Relaxed point defects in BaLaO (P4/nmm)

Each is one defect in a periodic cell, named by the atoms that it adds and removes. Nearby atoms may have rearranged, and its site needn't be the most stable one. Unless it was free, the lattice is the bulk crystal's, which may come from another functional.

One O vacancy (Ba20La20O19), relaxed in r2SCAN:
59
Lattice="-4.2087 -8.4174 0 8.4174 -4.2087 0 4.2087 0 26.4462" pbc="T T T"
O 3.158 -11.574 0.021
O 1.043 -9.464 0.014
O 5.27 -9.473 0.014
O 3.156 -7.364 0.022
La 3.157 -9.469 1.145
La 3.15 -5.262 1.127
La 7.373 -5.258 1.127
La -1.061 -9.528 1.154
La -1.043 -5.2 1.156
Ba 5.271 -11.572 4.685
Ba 1.043 -7.373 4.687
Ba 5.262 -7.366 4.705
Ba 1.052 -3.16 4.684
Ba 5.26 -3.16 4.704
Ba 3.157 -9.47 8.381
Ba -1.053 -5.263 8.382
Ba 3.155 -5.257 8.378
Ba 7.368 -5.265 8.378
Ba 3.159 -1.05 8.382
La 5.261 -11.574 12.088
La 1.052 -7.365 12.087
La 5.261 -7.365 12.088
La 1.053 -3.156 12.089
La 5.261 -3.156 12.088
O 1.052 -9.469 13.223
O 5.261 -9.469 13.224
O -1.052 -7.365 13.223
O 3.157 -7.365 13.223
O 7.365 -7.365 13.224
O 1.052 -5.261 13.223
O 5.261 -5.261 13.223
O 9.47 -5.261 13.223
O 3.157 -3.156 13.225
O 7.365 -3.156 13.224
La 3.157 -9.469 14.359
La 7.366 -9.469 14.359
La 3.157 -5.261 14.359
La 7.365 -5.261 14.359
La 3.157 -1.051 14.359
Ba 5.267 -11.569 18.068
Ba 1.055 -7.367 18.066
Ba 5.255 -7.363 18.065
Ba 9.463 -7.368 18.068
Ba 5.261 -3.157 18.067
Ba 7.368 -5.264 21.739
Ba 3.151 -1.05 21.738
Ba 3.149 -9.463 21.763
Ba 7.363 -9.471 21.758
Ba 3.16 -5.268 21.764
La 0.999 -7.355 25.295
La 5.315 -7.373 25.294
La 9.472 -7.373 25.316
La 5.261 -3.156 25.299
La 9.468 -3.147 25.316
O 5.255 -5.269 26.434
O 9.47 -5.26 26.443
O 3.156 -3.155 26.421
O 7.366 -3.156 26.421
O 5.266 -1.043 26.432
